Relaxed structures from a DFT study of O3 adsorbed on Ir(111), with a quarter layer of O in fcc hollows (2×2)

They can include metastable forms and reference structures, such as a clean host or a free molecule. Learned potentials proposed many of the starting structures, and made any amorphous part.

A slab (Ir64O7), relaxed in r2SCAN+rVV10 with the first 32 atoms held:
71
Lattice="10.8437 0 0 -5.4218 9.3909 0 0 0 25" pbc="T T F"
Ir 0 1.565 5
Ir 2.711 1.565 5
Ir 5.422 1.565 5
Ir 8.133 1.565 5
Ir -1.355 3.913 5
Ir 1.355 3.913 5
Ir 4.066 3.913 5
Ir 6.777 3.913 5
Ir -2.711 6.261 5
Ir 0 6.261 5
Ir 2.711 6.261 5
Ir 5.422 6.261 5
Ir -4.066 8.608 5
Ir -1.355 8.608 5
Ir 1.355 8.608 5
Ir 4.066 8.608 5
Ir 1.355 0.783 7.213
Ir 4.066 0.783 7.213
Ir 6.777 0.783 7.213
Ir 9.488 0.783 7.213
Ir 0 3.13 7.213
Ir 2.711 3.13 7.213
Ir 5.422 3.13 7.213
Ir 8.133 3.13 7.213
Ir -1.355 5.478 7.213
Ir 1.355 5.478 7.213
Ir 4.066 5.478 7.213
Ir 6.777 5.478 7.213
Ir -2.711 7.826 7.213
Ir 0 7.826 7.213
Ir 2.711 7.826 7.213
Ir 5.422 7.826 7.213
Ir 2.713 4.692 9.347
Ir -0.003 0.004 9.372
Ir 1.363 2.346 9.413
Ir 6.785 2.345 9.399
Ir -1.352 2.364 9.414
Ir 4.073 2.356 9.391
Ir -2.694 4.69 9.399
Ir 0.007 4.687 9.416
Ir 5.419 4.688 9.39
Ir -4.058 7.041 9.369
Ir -1.341 7.03 9.422
Ir 1.348 7.032 9.428
Ir 4.071 7.04 9.413
Ir -2.709 9.39 9.372
Ir 0.005 9.385 9.382
Ir 2.71 9.39 9.377
Ir 2.679 1.546 11.619
Ir 0.054 1.581 11.616
Ir 5.462 1.593 11.632
Ir 8.064 1.594 11.641
Ir -1.351 3.91 11.618
Ir 1.361 3.866 11.606
Ir 4.044 3.93 11.607
Ir 6.752 3.86 11.629
Ir -2.712 6.317 11.599
Ir -0.013 6.29 11.623
Ir 2.737 6.31 11.62
Ir 5.421 6.307 11.616
Ir -4.076 8.618 11.559
Ir -1.371 8.584 11.614
Ir 1.361 8.597 11.563
Ir 4.068 8.567 11.62
O 9.487 0.79 12.849
O 4.087 0.783 12.878
O 2.662 4.749 12.891
O 6.786 5.459 12.868
O -1.322 4.134 13.581
O -0.076 6.105 13.581
O -0.175 4.764 14.059

A slab (Ir64O7), relaxed in r2SCAN+rVV10 with the first 32 atoms held:
71
Lattice="10.8437 0 0 -5.4218 9.3909 0 0 0 25" pbc="T T F"
Ir 0 1.565 5
Ir 2.711 1.565 5
Ir 5.422 1.565 5
Ir 8.133 1.565 5
Ir -1.355 3.913 5
Ir 1.355 3.913 5
Ir 4.066 3.913 5
Ir 6.777 3.913 5
Ir -2.711 6.261 5
Ir 0 6.261 5
Ir 2.711 6.261 5
Ir 5.422 6.261 5
Ir -4.066 8.608 5
Ir -1.355 8.608 5
Ir 1.355 8.608 5
Ir 4.066 8.608 5
Ir 1.355 0.783 7.213
Ir 4.066 0.783 7.213
Ir 6.777 0.783 7.213
Ir 9.488 0.783 7.213
Ir 0 3.13 7.213
Ir 2.711 3.13 7.213
Ir 5.422 3.13 7.213
Ir 8.133 3.13 7.213
Ir -1.355 5.478 7.213
Ir 1.355 5.478 7.213
Ir 4.066 5.478 7.213
Ir 6.777 5.478 7.213
Ir -2.711 7.826 7.213
Ir 0 7.826 7.213
Ir 2.711 7.826 7.213
Ir 5.422 7.826 7.213
Ir 1.359 2.348 9.397
Ir 6.781 2.344 9.392
Ir -1.351 2.354 9.37
Ir 4.07 2.351 9.376
Ir -2.709 4.699 9.393
Ir 0.008 4.707 9.396
Ir 2.72 4.693 9.371
Ir 5.419 4.689 9.377
Ir -4.059 7.036 9.395
Ir -1.353 7.043 9.376
Ir 4.066 7.042 9.399
Ir 1.353 7.051 9.424
Ir -5.412 9.383 9.364
Ir -2.696 9.388 9.399
Ir 0.006 9.386 9.414
Ir 2.7 9.38 9.394
Ir -4.091 8.626 11.548
Ir 0.063 1.601 11.62
Ir 2.648 1.608 11.633
Ir 5.477 1.625 11.633
Ir 8.069 1.619 11.616
Ir 1.36 3.841 11.633
Ir -1.351 3.881 11.554
Ir 4.066 3.91 11.558
Ir 6.771 3.86 11.627
Ir 2.79 6.275 11.627
Ir 5.37 6.285 11.635
Ir 4.083 8.536 11.617
Ir -2.677 6.28 11.674
Ir -0.074 6.278 11.655
Ir -1.385 8.551 11.668
Ir 1.38 8.615 11.682
O 4.067 0.85 12.838
O 9.485 0.786 12.814
O 1.4 5.454 12.835
O 6.726 5.445 12.872
O -1.362 7.039 13.065
O 1.484 8.584 13.621
O 0.475 8.685 14.37

A slab (Ir64O7), relaxed in r2SCAN+rVV10 with the first 32 atoms held:
71
Lattice="10.8437 0 0 -5.4218 9.3909 0 0 0 25" pbc="T T F"
Ir 0 1.565 5
Ir 2.711 1.565 5
Ir 5.422 1.565 5
Ir 8.133 1.565 5
Ir -1.355 3.913 5
Ir 1.355 3.913 5
Ir 4.066 3.913 5
Ir 6.777 3.913 5
Ir -2.711 6.261 5
Ir 0 6.261 5
Ir 2.711 6.261 5
Ir 5.422 6.261 5
Ir -4.066 8.608 5
Ir -1.355 8.608 5
Ir 1.355 8.608 5
Ir 4.066 8.608 5
Ir 1.355 0.783 7.213
Ir 4.066 0.783 7.213
Ir 6.777 0.783 7.213
Ir 9.488 0.783 7.213
Ir 0 3.13 7.213
Ir 2.711 3.13 7.213
Ir 5.422 3.13 7.213
Ir 8.133 3.13 7.213
Ir -1.355 5.478 7.213
Ir 1.355 5.478 7.213
Ir 4.066 5.478 7.213
Ir 6.777 5.478 7.213
Ir -2.711 7.826 7.213
Ir 0 7.826 7.213
Ir 2.711 7.826 7.213
Ir 5.422 7.826 7.213
Ir 8.128 0.001 9.385
Ir -1.35 2.345 9.376
Ir 1.359 2.347 9.387
Ir 6.78 2.344 9.381
Ir 4.069 2.35 9.373
Ir -2.698 4.706 9.4
Ir -0.001 4.694 9.373
Ir 2.719 4.719 9.42
Ir 5.421 4.691 9.369
Ir -4.067 7.048 9.369
Ir -1.353 7.045 9.404
Ir 4.068 7.041 9.404
Ir 1.347 7.05 9.383
Ir -2.715 9.389 9.368
Ir 0.001 9.374 9.419
Ir 5.416 9.366 9.438
Ir 0.106 1.605 11.624
Ir 2.673 1.617 11.619
Ir 5.518 1.605 11.618
Ir 8.087 1.618 11.611
Ir 1.362 3.83 11.631
Ir 6.789 3.827 11.621
Ir -1.341 3.898 11.557
Ir 4.09 3.882 11.555
Ir -0.005 6.232 11.615
Ir 5.419 6.223 11.613
Ir -4.031 8.603 11.624
Ir 1.384 8.603 11.605
Ir -2.629 6.229 11.688
Ir 2.819 6.245 11.696
Ir -1.29 8.532 11.675
Ir 4.134 8.484 11.676
O 4.101 0.842 12.814
O 9.511 0.816 12.777
O 1.353 5.415 12.852
O 6.764 5.4 12.865
O -2.728 7.84 12.945
O 3.139 7.575 13.342
O 1.922 8.289 13.494

A slab (Ir64O7), relaxed in rev-vdW-DF2 with the first 32 atoms held:
71
Lattice="10.9141 0 0 -5.4571 9.4519 0 0 0 25.1625" pbc="T T F"
Ir 0 1.575 5.032
Ir 2.729 1.575 5.032
Ir 5.457 1.575 5.032
Ir 8.186 1.575 5.032
Ir -1.364 3.938 5.032
Ir 1.364 3.938 5.032
Ir 4.092 3.938 5.032
Ir 6.821 3.938 5.032
Ir -2.729 6.302 5.032
Ir 0 6.302 5.032
Ir 2.729 6.302 5.032
Ir 5.457 6.302 5.032
Ir -4.092 8.664 5.032
Ir -1.364 8.664 5.032
Ir 1.364 8.664 5.032
Ir 4.092 8.664 5.032
Ir 1.364 0.788 7.26
Ir 4.092 0.788 7.26
Ir 6.821 0.788 7.26
Ir 9.55 0.788 7.26
Ir 0 3.15 7.26
Ir 2.729 3.15 7.26
Ir 5.457 3.15 7.26
Ir 8.186 3.15 7.26
Ir -1.364 5.514 7.26
Ir 1.364 5.514 7.26
Ir 4.092 5.514 7.26
Ir 6.821 5.514 7.26
Ir -2.729 7.877 7.26
Ir 0 7.877 7.26
Ir 2.729 7.877 7.26
Ir 5.457 7.877 7.26
Ir -1.359 2.365 9.432
Ir 4.098 2.358 9.434
Ir -2.721 4.72 9.43
Ir 2.732 4.728 9.43
Ir 5.453 4.721 9.438
Ir -4.094 7.09 9.431
Ir -5.45 9.45 9.43
Ir 1.371 2.363 9.459
Ir 6.824 2.363 9.455
Ir 0.004 4.744 9.47
Ir -1.365 7.088 9.469
Ir 1.364 7.112 9.491
Ir 4.095 7.088 9.46
Ir -2.707 9.44 9.47
Ir 0.025 9.435 9.487
Ir 2.715 9.443 9.469
Ir -1.365 3.925 11.633
Ir 4.091 3.936 11.631
Ir -4.104 8.661 11.63
Ir 0.059 1.604 11.7
Ir 2.658 1.62 11.704
Ir 8.134 1.635 11.696
Ir 5.51 1.654 11.696
Ir 1.369 3.855 11.703
Ir 6.823 3.889 11.704
Ir -2.753 6.287 11.652
Ir -0.098 6.299 11.75
Ir 2.819 6.306 11.695
Ir 5.413 6.321 11.707
Ir 4.123 8.594 11.695
Ir -1.421 8.577 11.752
Ir 1.373 8.665 11.751
O 4.091 0.829 12.894
O 9.553 0.791 12.9
O 1.397 5.484 12.897
O 6.804 5.498 12.958
O 1.466 8.724 13.538
O -0.84 7.385 13.606
O -0.067 7.829 14.514

A slab (Ir64O7), relaxed in vdW-DF2 with the first 32 atoms held:
71
Lattice="11.2731 0 0 -5.6365 9.7628 0 0 0 25.99" pbc="T T F"
Ir 0 1.627 5.198
Ir 2.818 1.627 5.198
Ir 5.637 1.627 5.198
Ir 8.455 1.627 5.198
Ir -1.409 4.068 5.198
Ir 1.409 4.068 5.198
Ir 4.227 4.068 5.198
Ir 7.045 4.068 5.198
Ir -2.818 6.509 5.198
Ir 0 6.509 5.198
Ir 2.818 6.509 5.198
Ir 5.637 6.509 5.198
Ir -4.227 8.949 5.198
Ir -1.409 8.949 5.198
Ir 1.409 8.949 5.198
Ir 4.227 8.949 5.198
Ir 1.409 0.814 7.499
Ir 4.227 0.814 7.499
Ir 7.045 0.814 7.499
Ir 9.864 0.814 7.499
Ir 0 3.254 7.499
Ir 2.818 3.254 7.499
Ir 5.637 3.254 7.499
Ir 8.455 3.254 7.499
Ir -1.409 5.695 7.499
Ir 1.409 5.695 7.499
Ir 4.227 5.695 7.499
Ir 7.045 5.695 7.499
Ir -2.818 8.136 7.499
Ir 0 8.136 7.499
Ir 2.818 8.136 7.499
Ir 5.637 8.136 7.499
Ir 11.271 0.001 9.727
Ir -1.409 2.446 9.733
Ir 4.232 2.435 9.734
Ir -2.807 4.878 9.729
Ir 2.819 4.887 9.727
Ir 5.63 4.879 9.734
Ir -4.229 7.326 9.725
Ir -2.797 9.752 9.75
Ir 1.41 2.444 9.76
Ir 7.043 2.446 9.764
Ir 0.004 4.911 9.781
Ir -1.411 7.323 9.785
Ir 1.404 7.343 9.818
Ir 4.227 7.323 9.763
Ir 0.036 9.738 9.797
Ir 2.793 9.751 9.792
Ir -1.408 4.056 12.006
Ir 4.221 4.067 12
Ir -4.251 8.954 12.002
Ir 0.101 1.679 12.093
Ir 2.715 1.683 12.103
Ir 5.715 1.745 12.103
Ir 8.354 1.743 12.101
Ir 1.415 3.924 12.093
Ir 7.045 4.011 12.109
Ir -2.836 6.529 12.055
Ir 2.965 6.54 12.089
Ir 5.571 6.541 12.12
Ir -1.508 8.838 12.116
Ir 4.272 8.823 12.096
Ir 1.411 8.972 12.131
Ir -0.18 6.529 12.192
O 4.228 0.835 13.216
O 9.859 0.818 13.19
O 1.459 5.657 13.166
O 7.026 5.689 13.329
O 1.512 8.997 13.934
O -0.694 7.206 14.214
O 0.243 7.483 15.047

A slab (Ir64O7), relaxed in rev-vdW-DF2 with the first 32 atoms held:
71
Lattice="10.9141 0 0 -5.4571 9.4519 0 0 0 25.1625" pbc="T T F"
Ir 0 1.575 5.032
Ir 2.729 1.575 5.032
Ir 5.457 1.575 5.032
Ir 8.186 1.575 5.032
Ir -1.364 3.938 5.032
Ir 1.364 3.938 5.032
Ir 4.092 3.938 5.032
Ir 6.821 3.938 5.032
Ir -2.729 6.302 5.032
Ir 0 6.302 5.032
Ir 2.729 6.302 5.032
Ir 5.457 6.302 5.032
Ir -4.092 8.664 5.032
Ir -1.364 8.664 5.032
Ir 1.364 8.664 5.032
Ir 4.092 8.664 5.032
Ir 1.364 0.788 7.26
Ir 4.092 0.788 7.26
Ir 6.821 0.788 7.26
Ir 9.55 0.788 7.26
Ir 0 3.15 7.26
Ir 2.729 3.15 7.26
Ir 5.457 3.15 7.26
Ir 8.186 3.15 7.26
Ir -1.364 5.514 7.26
Ir 1.364 5.514 7.26
Ir 4.092 5.514 7.26
Ir 6.821 5.514 7.26
Ir -2.729 7.877 7.26
Ir 0 7.877 7.26
Ir 2.729 7.877 7.26
Ir 5.457 7.877 7.26
Ir 8.18 0.001 9.447
Ir -1.36 2.361 9.436
Ir 4.094 2.366 9.434
Ir 6.824 2.36 9.447
Ir -0.001 4.725 9.434
Ir 5.456 4.723 9.431
Ir -4.094 7.093 9.432
Ir 1.356 7.097 9.447
Ir -2.733 9.451 9.431
Ir 1.367 2.362 9.452
Ir -2.719 4.738 9.461
Ir 2.735 4.75 9.48
Ir -1.363 7.091 9.471
Ir 4.093 7.088 9.469
Ir 0 9.436 9.48
Ir 5.45 9.427 9.5
Ir -1.353 3.926 11.63
Ir 4.115 3.909 11.628
Ir 0.098 1.614 11.698
Ir 2.69 1.628 11.693
Ir 5.546 1.615 11.691
Ir 8.142 1.629 11.684
Ir 1.367 3.859 11.703
Ir 6.83 3.857 11.693
Ir -0.007 6.273 11.685
Ir 5.448 6.267 11.685
Ir 4.156 8.55 11.749
Ir -1.302 8.596 11.749
Ir -4.061 8.661 11.696
Ir 1.387 8.662 11.683
Ir -2.653 6.268 11.761
Ir 2.828 6.285 11.764
O 9.57 0.827 12.874
O 4.124 0.853 12.907
O 1.356 5.451 12.941
O 6.798 5.438 12.953
O -2.752 7.893 13.027
O 3.151 7.633 13.441
O 1.922 8.35 13.582

A slab (Ir64O7), relaxed in vdW-DF2 with the first 32 atoms held:
71
Lattice="11.2731 0 0 -5.6365 9.7628 0 0 0 25.99" pbc="T T F"
Ir 0 1.627 5.198
Ir 2.818 1.627 5.198
Ir 5.637 1.627 5.198
Ir 8.455 1.627 5.198
Ir -1.409 4.068 5.198
Ir 1.409 4.068 5.198
Ir 4.227 4.068 5.198
Ir 7.045 4.068 5.198
Ir -2.818 6.509 5.198
Ir 0 6.509 5.198
Ir 2.818 6.509 5.198
Ir 5.637 6.509 5.198
Ir -4.227 8.949 5.198
Ir -1.409 8.949 5.198
Ir 1.409 8.949 5.198
Ir 4.227 8.949 5.198
Ir 1.409 0.814 7.499
Ir 4.227 0.814 7.499
Ir 7.045 0.814 7.499
Ir 9.864 0.814 7.499
Ir 0 3.254 7.499
Ir 2.818 3.254 7.499
Ir 5.637 3.254 7.499
Ir 8.455 3.254 7.499
Ir -1.409 5.695 7.499
Ir 1.409 5.695 7.499
Ir 4.227 5.695 7.499
Ir 7.045 5.695 7.499
Ir -2.818 8.136 7.499
Ir 0 8.136 7.499
Ir 2.818 8.136 7.499
Ir 5.637 8.136 7.499
Ir 8.446 0.001 9.748
Ir -1.403 2.435 9.737
Ir 4.229 2.439 9.732
Ir 0.002 4.88 9.73
Ir 5.639 4.878 9.727
Ir -4.229 7.329 9.731
Ir 1.398 7.333 9.746
Ir -2.825 9.76 9.73
Ir 1.412 2.438 9.758
Ir 7.047 2.438 9.752
Ir -2.801 4.898 9.766
Ir 2.829 4.916 9.791
Ir -1.408 7.324 9.774
Ir 4.23 7.321 9.775
Ir -0.001 9.737 9.798
Ir 5.623 9.727 9.822
Ir -1.388 4.048 12.001
Ir 4.261 4.026 11.998
Ir 0.154 1.69 12.096
Ir 2.761 1.699 12.084
Ir 5.777 1.696 12.097
Ir 8.385 1.705 12.07
Ir 1.426 3.952 12.108
Ir 7.067 3.956 12.099
Ir -0.019 6.477 12.084
Ir 5.62 6.464 12.082
Ir 4.314 8.769 12.14
Ir 1.44 8.95 12.062
Ir -4.202 8.955 12.091
Ir -2.697 6.458 12.175
Ir 2.963 6.476 12.17
Ir -1.315 8.815 12.153
O 9.897 0.839 13.164
O 4.275 0.866 13.218
O 1.412 5.62 13.295
O 7.031 5.609 13.318
O -2.861 8.167 13.423
O 3.258 7.886 13.881
O 1.987 8.635 14
